Relaxed structures: Cmcm ScGe(010) on Pnma Ir3Si4(100)

3 cells of ScGe(010) on 2 of Ir3Si4(100), with [001] along [010]; the film is strained by −1.8% and −3.7% in the plane and +1.2% along its normal. The learned potential PET-MAD placed the film on the substrate, for up to three pairs of terminations. DFT then relaxed up to 6 Å on each side of the interface, with the rest of the substrate held and the rest of the film rigid, and the same atoms of each slab alone.

The interface (18 Ge, 24 Ir, 18 Sc and 32 Si atoms), relaxed in r2SCAN+rVV10:
92
Lattice="3.691 0 0 0 11.5802 0 0 0 46.08" pbc="T T F"
Si 2.763 1.752 6.89
Si 2.763 7.542 6.89
Ir 0.917 2.943 7.822
Ir 2.76 5.164 7.774
Ir 0.917 8.733 7.822
Ir 2.76 10.954 7.774
Si 0.915 0.625 8.216
Si 0.915 6.415 8.216
Si 2.765 3.32 9.347
Si 2.765 9.11 9.347
Si 2.766 0.152 10.06
Si 2.766 5.943 10.06
Ir 0.921 1.72 10.45
Ir 0.921 7.51 10.45
Ir 2.767 4.027 11.626
Ir 2.767 9.817 11.626
Si 0.923 5.638 11.971
Si 0.923 11.428 11.971
Si 0.923 2.448 12.745
Si 0.923 8.238 12.745
Si 2.768 5.144 13.743
Si 2.768 10.934 13.743
Ir 0.923 0.62 14.315
Ir 0.923 6.41 14.315
Ir 2.768 2.897 14.356
Ir 2.768 8.687 14.356
Si 0.923 4.149 15.372
Si 0.923 9.939 15.372
Si 2.768 1.254 16.125
Si 2.768 7.044 16.125
Ir 0.923 0.002 17.141
Ir 0.923 5.792 17.141
Ir 2.768 3.515 17.181
Ir 2.768 9.306 17.181
Si 0.923 2.249 17.754
Si 0.923 8.039 17.754
Si 2.768 5.343 18.752
Si 2.768 11.133 18.752
Si 2.768 2.733 19.539
Si 2.768 8.523 19.518
Ir 0.923 6.897 19.828
Ir 0.923 1.159 19.911
Ir 2.768 10.414 21.006
Ir 2.768 4.575 21.071
Si 0.923 8.871 21.374
Si 0.923 3.058 21.491
Si 0.922 6.275 22.105
Si 0.922 0.558 22.26
Si 2.768 9.341 23.217
Si 2.768 3.564 23.337
Ir 2.768 5.91 23.639
Ir 2.768 0.053 23.682
Ir 0.922 8.076 23.71
Ir 0.922 2.402 24.069
Si 0.922 4.917 24.624
Si 0.922 10.332 24.657
Sc 2.768 7.77 25.968
Sc 2.767 3.9 26.322
Sc 2.767 0.133 26.4
Ge 0.922 2.025 26.875
Ge 0.922 5.878 26.985
Ge 0.922 9.685 26.999
Ge 2.767 2.031 28.714
Ge 2.767 5.841 28.707
Ge 2.767 9.778 28.745
Sc 0.922 0.113 29.224
Sc 0.922 3.926 29.22
Sc 0.922 7.812 29.202
Sc 2.767 2.009 31.465
Sc 2.767 5.869 31.465
Sc 2.767 9.729 31.465
Ge 0.921 0.079 31.975
Ge 0.921 3.939 31.975
Ge 0.921 7.799 31.975
Ge 2.767 0.079 33.786
Ge 2.767 3.939 33.786
Ge 2.767 7.799 33.786
Sc 0.921 2.009 34.296
Sc 0.921 5.869 34.296
Sc 0.921 9.729 34.296
Sc 2.763 0.079 36.548
Sc 2.763 3.939 36.548
Sc 2.763 7.799 36.548
Ge 0.916 2.009 37.042
Ge 0.916 5.869 37.042
Ge 0.916 9.729 37.042
Ge 2.761 2.013 38.938
Ge 2.761 5.873 38.938
Ge 2.761 9.733 38.938
Sc 0.916 0.083 39.235
Sc 0.916 3.943 39.235
Sc 0.916 7.803 39.235

The slab of Pnma Ir3Si4(100) alone (24 Ir and 32 Si atoms), relaxed in r2SCAN+rVV10:
56
Lattice="3.691 0 0 0 11.5802 0 0 0 30.72" pbc="T T F"
Si 2.763 1.752 6.508
Si 2.763 7.542 6.508
Ir 0.917 2.943 7.439
Ir 2.76 5.164 7.392
Ir 0.917 8.733 7.439
Ir 2.76 10.954 7.392
Si 0.915 0.625 7.833
Si 0.915 6.415 7.833
Si 2.765 3.32 8.964
Si 2.765 9.11 8.964
Si 2.766 0.152 9.678
Si 2.766 5.943 9.678
Ir 0.921 1.72 10.068
Ir 0.921 7.51 10.068
Ir 2.767 4.027 11.243
Ir 2.767 9.817 11.243
Si 0.923 5.638 11.588
Si 0.923 11.428 11.588
Si 0.923 2.448 12.362
Si 0.923 8.238 12.362
Si 2.768 5.144 13.36
Si 2.768 10.934 13.36
Ir 0.923 0.62 13.932
Ir 0.923 6.41 13.932
Ir 2.768 2.897 13.973
Ir 2.768 8.687 13.973
Si 0.923 4.149 14.989
Si 0.923 9.939 14.989
Si 2.768 1.254 15.742
Si 2.768 7.044 15.742
Ir 0.923 0.002 16.758
Ir 2.768 3.515 16.799
Ir 0.923 5.792 16.758
Ir 2.768 9.306 16.799
Si 0.923 2.249 17.371
Si 0.923 8.039 17.371
Si 2.768 5.343 18.369
Si 2.768 11.133 18.369
Si 2.768 2.732 19.149
Si 2.768 8.523 19.149
Ir 0.923 1.132 19.491
Ir 0.923 6.922 19.491
Ir 2.768 4.628 20.662
Ir 2.768 10.418 20.662
Si 0.923 3.063 21.041
Si 0.923 8.853 21.041
Si 0.923 0.426 21.758
Si 0.923 6.216 21.758
Si 2.768 3.534 22.928
Si 2.768 9.324 22.928
Ir 2.768 0.072 23.257
Ir 0.923 2.293 23.308
Ir 2.768 5.862 23.257
Ir 0.923 8.083 23.308
Si 0.923 4.681 24.196
Si 0.923 10.472 24.196

The strained slab of Cmcm ScGe(010) alone (18 Ge and 18 Sc atoms), relaxed in r2SCAN+rVV10:
36
Lattice="3.691 0 0 0 11.5802 0 0 0 25.92" pbc="T T F"
Sc 2.762 0.063 6.609
Sc 2.762 3.924 6.609
Sc 2.762 7.784 6.609
Ge 0.916 1.994 6.878
Ge 0.916 5.854 6.878
Ge 0.916 9.714 6.878
Ge 2.762 1.992 8.807
Ge 2.762 5.852 8.807
Ge 2.762 9.712 8.807
Sc 0.916 0.062 9.289
Sc 0.916 3.922 9.289
Sc 0.916 7.782 9.289
Sc 2.763 1.991 11.544
Sc 2.763 5.851 11.544
Sc 2.763 9.711 11.544
Ge 0.917 0.061 12.055
Ge 0.917 3.921 12.055
Ge 0.917 7.781 12.055
Ge 2.762 0.061 13.865
Ge 2.762 3.921 13.865
Ge 2.762 7.781 13.865
Sc 0.917 1.991 14.375
Sc 0.917 5.851 14.375
Sc 0.917 9.711 14.375
Sc 2.758 0.061 16.628
Sc 2.758 3.921 16.628
Sc 2.758 7.782 16.628
Ge 0.912 1.991 17.122
Ge 0.912 5.851 17.122
Ge 0.912 9.712 17.122
Ge 2.756 1.995 19.018
Ge 2.756 5.855 19.018
Ge 2.756 9.715 19.018
Sc 0.911 0.065 19.314
Sc 0.911 3.925 19.314
Sc 0.911 7.785 19.314

The interface (18 Ge, 24 Ir, 18 Sc and 32 Si atoms), relaxed in r2SCAN+rVV10:
92
Lattice="3.691 0 0 0 11.5802 0 0 0 46.08" pbc="T T F"
Si 2.769 2.576 6.854
Si 2.769 8.366 6.854
Ir 0.922 1.188 7.193
Ir 0.922 6.978 7.193
Ir 2.767 4.546 8.249
Ir 2.767 10.336 8.249
Si 0.922 3.057 8.588
Si 0.922 8.847 8.588
Si 0.924 0.388 9.357
Si 0.924 6.178 9.357
Si 2.769 3.535 10.357
Si 2.769 9.325 10.357
Ir 0.922 2.257 10.941
Ir 0.922 8.047 10.941
Ir 2.766 0.01 10.979
Ir 2.766 5.8 10.979
Si 0.923 4.536 11.985
Si 0.923 10.326 11.985
Si 2.768 1.641 12.738
Si 2.768 7.431 12.738
Ir 0.923 2.893 13.754
Ir 2.768 5.17 13.795
Ir 0.923 8.683 13.754
Ir 2.768 10.96 13.795
Si 0.923 0.646 14.367
Si 0.923 6.436 14.367
Si 2.768 3.342 15.365
Si 2.768 9.132 15.365
Si 2.768 0.152 16.139
Si 2.768 5.942 16.139
Ir 0.923 1.764 16.484
Ir 0.923 7.555 16.484
Ir 2.768 4.026 17.669
Ir 2.768 9.816 17.669
Si 0.923 5.638 18.013
Si 0.923 11.428 18.013
Si 0.923 2.448 18.788
Si 0.923 8.238 18.788
Si 2.768 5.157 19.785
Si 2.768 10.903 19.828
Ir 2.768 2.863 20.263
Ir 0.922 0.589 20.372
Ir 0.923 6.41 20.36
Ir 2.768 8.674 20.457
Si 0.922 4.156 21.344
Si 0.923 9.921 21.536
Si 2.768 1.324 22.15
Si 2.768 7.124 22.316
Ir 2.767 3.6 22.918
Ir 0.923 0.097 23.236
Ir 0.923 5.809 23.201
Ir 2.768 9.36 23.308
Si 0.922 2.453 23.761
Si 0.922 8.003 24.064
Si 2.768 5.191 24.589
Si 2.768 11.348 24.653
Sc 0.923 9.735 26.061
Sc 0.923 1.879 26.357
Sc 0.923 5.926 26.396
Ge 2.768 3.889 26.846
Ge 2.768 7.821 26.884
Ge 2.768 0.007 27.028
Ge 0.922 3.927 28.673
Ge 0.922 7.774 28.7
Ge 0.922 0.011 28.773
Sc 2.768 1.982 29.224
Sc 2.768 5.851 29.222
Sc 2.768 9.668 29.22
Sc 0.922 0.043 31.471
Sc 0.922 3.903 31.471
Sc 0.922 7.763 31.471
Ge 2.768 1.973 31.982
Ge 2.768 5.833 31.982
Ge 2.768 9.694 31.982
Ge 0.922 1.973 33.792
Ge 0.922 5.833 33.792
Ge 0.922 9.694 33.792
Sc 2.768 0.043 34.302
Sc 2.768 3.903 34.302
Sc 2.768 7.763 34.302
Sc 0.918 1.974 36.554
Sc 0.918 5.834 36.554
Sc 0.918 9.694 36.554
Ge 2.762 0.044 37.049
Ge 2.762 3.904 37.049
Ge 2.762 7.764 37.049
Ge 0.916 0.047 38.945
Ge 0.916 3.907 38.945
Ge 0.916 7.768 38.945
Sc 2.762 1.978 39.241
Sc 2.762 5.838 39.241
Sc 2.762 9.698 39.241

The slab of Pnma Ir3Si4(100) alone (24 Ir and 32 Si atoms), relaxed in r2SCAN+rVV10:
56
Lattice="3.691 0 0 0 11.5802 0 0 0 32" pbc="T T F"
Si 2.769 2.576 7.082
Si 2.769 8.366 7.082
Ir 0.922 1.188 7.42
Ir 0.922 6.978 7.42
Ir 2.767 4.546 8.476
Ir 2.767 10.336 8.476
Si 0.922 3.057 8.815
Si 0.922 8.847 8.815
Si 0.924 0.388 9.584
Si 0.924 6.178 9.584
Si 2.769 3.535 10.584
Si 2.769 9.325 10.584
Ir 2.766 0.01 11.206
Ir 0.922 2.257 11.168
Ir 2.766 5.8 11.206
Ir 0.922 8.047 11.168
Si 0.923 4.536 12.212
Si 0.923 10.326 12.212
Si 2.768 1.641 12.965
Si 2.768 7.431 12.965
Ir 0.923 2.893 13.981
Ir 2.768 5.17 14.022
Ir 0.923 8.683 13.981
Ir 2.768 10.96 14.022
Si 0.923 0.646 14.594
Si 0.923 6.436 14.594
Si 2.768 3.342 15.592
Si 2.768 9.132 15.592
Si 2.768 0.152 16.366
Si 2.768 5.942 16.366
Ir 0.923 1.764 16.711
Ir 0.923 7.555 16.711
Ir 2.768 4.026 17.896
Ir 2.768 9.816 17.896
Si 0.923 5.638 18.24
Si 0.923 11.428 18.24
Si 0.923 2.448 19.015
Si 0.923 8.238 19.015
Si 2.768 5.137 20.028
Si 2.768 10.927 20.028
Ir 0.923 0.612 20.583
Ir 2.768 2.879 20.601
Ir 0.923 6.402 20.583
Ir 2.768 8.669 20.601
Si 0.922 4.149 21.666
Si 0.922 9.939 21.666
Si 2.768 1.313 22.446
Si 2.768 7.103 22.445
Ir 0.923 0.056 23.427
Ir 2.767 3.571 23.374
Ir 0.923 5.846 23.427
Ir 2.767 9.361 23.374
Si 0.922 2.331 24.05
Si 0.922 8.121 24.049
Si 2.768 5.395 24.893
Si 2.768 11.185 24.893

The interface (18 Ge, 24 Ir, 18 Sc and 32 Si atoms), relaxed in r2SCAN+rVV10:
92
Lattice="3.691 0 0 0 11.5802 0 0 0 46.08" pbc="T T F"
Si 0.919 0.451 6.755
Si 0.919 6.241 6.755
Si 2.765 3.456 7.664
Si 2.765 9.246 7.664
Ir 2.764 5.743 8.239
Ir 2.764 11.533 8.239
Ir 0.918 2.203 8.315
Ir 0.918 7.993 8.315
Si 0.918 4.491 9.25
Si 0.918 10.281 9.25
Si 2.765 1.642 10.034
Si 2.765 7.432 10.034
Ir 0.918 2.914 11.096
Ir 2.766 5.169 11.088
Ir 0.918 8.704 11.096
Ir 2.766 10.959 11.088
Si 0.921 0.644 11.658
Si 0.921 6.434 11.658
Si 2.768 3.342 12.666
Si 2.768 9.132 12.666
Si 2.768 0.152 13.44
Si 2.768 5.942 13.44
Ir 0.923 1.764 13.785
Ir 0.923 7.555 13.785
Ir 2.768 4.026 14.97
Ir 2.768 9.816 14.97
Si 0.923 5.638 15.314
Si 0.923 11.428 15.314
Si 0.923 2.448 16.089
Si 0.923 8.238 16.089
Si 2.768 5.144 17.086
Si 2.768 10.934 17.086
Ir 0.923 0.62 17.659
Ir 2.768 2.897 17.7
Ir 0.923 6.41 17.659
Ir 2.768 8.687 17.7
Si 0.923 4.149 18.715
Si 0.923 9.939 18.715
Si 2.768 1.256 19.505
Si 2.768 7.072 19.478
Ir 0.923 5.802 20.45
Ir 0.923 0.004 20.511
Ir 2.768 3.509 20.525
Ir 2.768 9.328 20.532
Si 0.923 2.24 21.146
Si 0.923 8.047 21.098
Si 2.768 5.441 22.03
Si 2.768 11.17 22.195
Si 2.768 8.524 22.837
Si 2.768 2.724 22.874
Ir 0.923 6.992 23.201
Ir 0.923 1.197 23.289
Ir 2.768 4.734 24.193
Si 0.923 9.001 24.397
Ir 2.768 10.433 24.443
Si 0.923 3.27 24.567
Sc 0.923 5.541 26.193
Sc 0.923 1.236 26.309
Ge 2.768 3.339 26.683
Sc 0.923 9.171 26.886
Ge 2.768 11.076 27.084
Ge 2.768 7.242 27.238
Ge 0.923 3.358 28.662
Ge 0.923 11.1 28.924
Ge 0.923 7.171 28.958
Sc 2.768 1.493 29.317
Sc 2.768 5.187 29.32
Sc 2.768 9.17 29.456
Sc 0.923 3.357 31.624
Sc 0.923 7.217 31.624
Sc 0.923 11.077 31.624
Ge 2.768 1.427 32.134
Ge 2.768 5.287 32.134
Ge 2.768 9.147 32.134
Ge 0.923 1.427 33.945
Ge 0.923 5.287 33.945
Ge 0.923 9.147 33.945
Sc 2.768 3.357 34.455
Sc 2.768 7.217 34.455
Sc 2.768 11.077 34.455
Sc 0.918 1.427 36.707
Sc 0.918 5.287 36.707
Sc 0.918 9.147 36.707
Ge 2.763 3.357 37.202
Ge 2.763 7.217 37.202
Ge 2.763 11.077 37.202
Ge 0.916 3.361 39.097
Ge 0.916 7.221 39.097
Ge 0.916 11.081 39.097
Sc 2.762 1.431 39.394
Sc 2.762 5.291 39.394
Sc 2.762 9.151 39.394

The slab of Pnma Ir3Si4(100) alone (24 Ir and 32 Si atoms), relaxed in r2SCAN+rVV10:
56
Lattice="3.691 0 0 0 11.5802 0 0 0 32" pbc="T T F"
Si 0.919 0.451 7.075
Si 0.919 6.241 7.075
Si 2.765 3.456 7.984
Si 2.765 9.246 7.984
Ir 0.918 2.203 8.634
Ir 2.764 5.743 8.558
Ir 0.918 7.993 8.634
Ir 2.764 11.533 8.558
Si 0.918 4.491 9.569
Si 0.918 10.281 9.569
Si 2.765 1.642 10.353
Si 2.765 7.432 10.353
Ir 0.918 2.914 11.415
Ir 2.766 5.169 11.408
Ir 0.918 8.704 11.415
Ir 2.766 10.959 11.408
Si 0.921 0.644 11.977
Si 0.921 6.434 11.977
Si 2.768 3.342 12.985
Si 2.768 9.132 12.985
Si 2.768 0.152 13.76
Si 2.768 5.942 13.76
Ir 0.923 1.764 14.104
Ir 0.923 7.555 14.104
Ir 2.768 4.026 15.289
Ir 2.768 9.816 15.289
Si 0.923 5.638 15.634
Si 0.923 11.428 15.634
Si 0.923 2.448 16.408
Si 0.923 8.238 16.408
Si 2.768 5.144 17.406
Si 2.768 10.934 17.406
Ir 0.923 0.62 17.978
Ir 2.768 2.897 18.019
Ir 0.923 6.41 17.978
Ir 2.768 8.687 18.019
Si 0.923 4.149 19.035
Si 0.923 9.939 19.035
Si 2.768 1.27 19.819
Si 2.768 7.06 19.819
Ir 0.923 0.008 20.791
Ir 2.767 3.534 20.846
Ir 0.923 5.798 20.791
Ir 2.767 9.324 20.846
Si 0.922 2.265 21.436
Si 0.922 8.056 21.436
Si 2.768 5.408 22.45
Si 2.768 11.198 22.45
Si 2.768 2.731 23.207
Si 2.768 8.521 23.207
Ir 0.922 1.243 23.509
Ir 0.922 7.033 23.509
Ir 2.768 4.587 24.612
Ir 2.768 10.377 24.612
Si 0.922 3.203 24.958
Si 0.922 8.993 24.958
